Relaxed crystal structures

BaSnTeO6 (P312), relaxed in HSE06+D3:
{"group": "P312", "cell": {"a": 5.312, "c": 5.684}, "sites": [["Ba", "1a", 0, 0, 0], ["Sn", "1d", "1/3", "2/3", 0.5], ["Te", "1f", "2/3", "1/3", 0.5], ["O", "6l", 0.392, 0.0188, 0.694]]}

HfSnO4 (Cmmm), relaxed in HSE06+D3:
{"group": "Cmmm", "cell": {"a": 6.731, "b": 6.785, "c": 3.187}, "sites": [["Hf", "2a", 0, 0, 0], ["Sn", "2c", 0.5, 0, 0.5], ["O", "4h", 0.1961, 0, 0.5], ["O", "4i", 0, 0.3068, 0]]}

HfSnO4 (P2/c), relaxed in HSE06+D3:
{"group": "P2/c", "cell": {"a": 4.807, "b": 5.688, "c": 5.199, "beta": 91.28}, "sites": [["Hf", "2f", 0.5, 0.6754, 0.25], ["Sn", "2e", 0, 0.1678, 0.25], ["O", "4g", 0.2717, 0.3929, 0.4171], ["O", "4g", 0.2271, 0.1059, 0.9269]]}

Ba2SnO4 (I4/mmm), relaxed in HSE06+D3:
{"group": "I4/mmm", "cell": {"a": 4.108, "c": 13.138}, "sites": [["Ba", "4e", 0, 0, 0.3533], ["Sn", "2a", 0, 0, 0], ["O", "4c", 0, 0.5, 0], ["O", "4e", 0, 0, 0.1562]]}

MgSn(BO3)2 (R-3), relaxed in HSE06+D3:
{"group": "R-3", "cell": {"a": 4.685, "c": 14.825}, "sites": [["Mg", "3a", 0, 0, 0], ["Sn", "3b", 0, 0, 0.5], ["B", "6c", 0, 0, 0.2482], ["O", "18f", 0.0024, 0.2937, 0.2485]]}

ZrSnO4 (Cmmm), relaxed in HSE06+D3:
{"group": "Cmmm", "cell": {"a": 6.736, "b": 6.805, "c": 3.196}, "sites": [["Zr", "2a", 0, 0, 0], ["Sn", "2c", 0.5, 0, 0.5], ["O", "4h", 0.1964, 0, 0.5], ["O", "4i", 0, 0.3076, 0]]}

ZrSnO4 (P2/c), relaxed in HSE06+D3:
{"group": "P2/c", "cell": {"a": 4.842, "b": 5.67, "c": 5.198, "beta": 91.8}, "sites": [["Zr", "2f", 0.5, 0.6806, 0.25], ["Sn", "2e", 0, 0.1699, 0.25], ["O", "4g", 0.2717, 0.3948, 0.417], ["O", "4g", 0.2266, 0.1039, 0.9307]]}
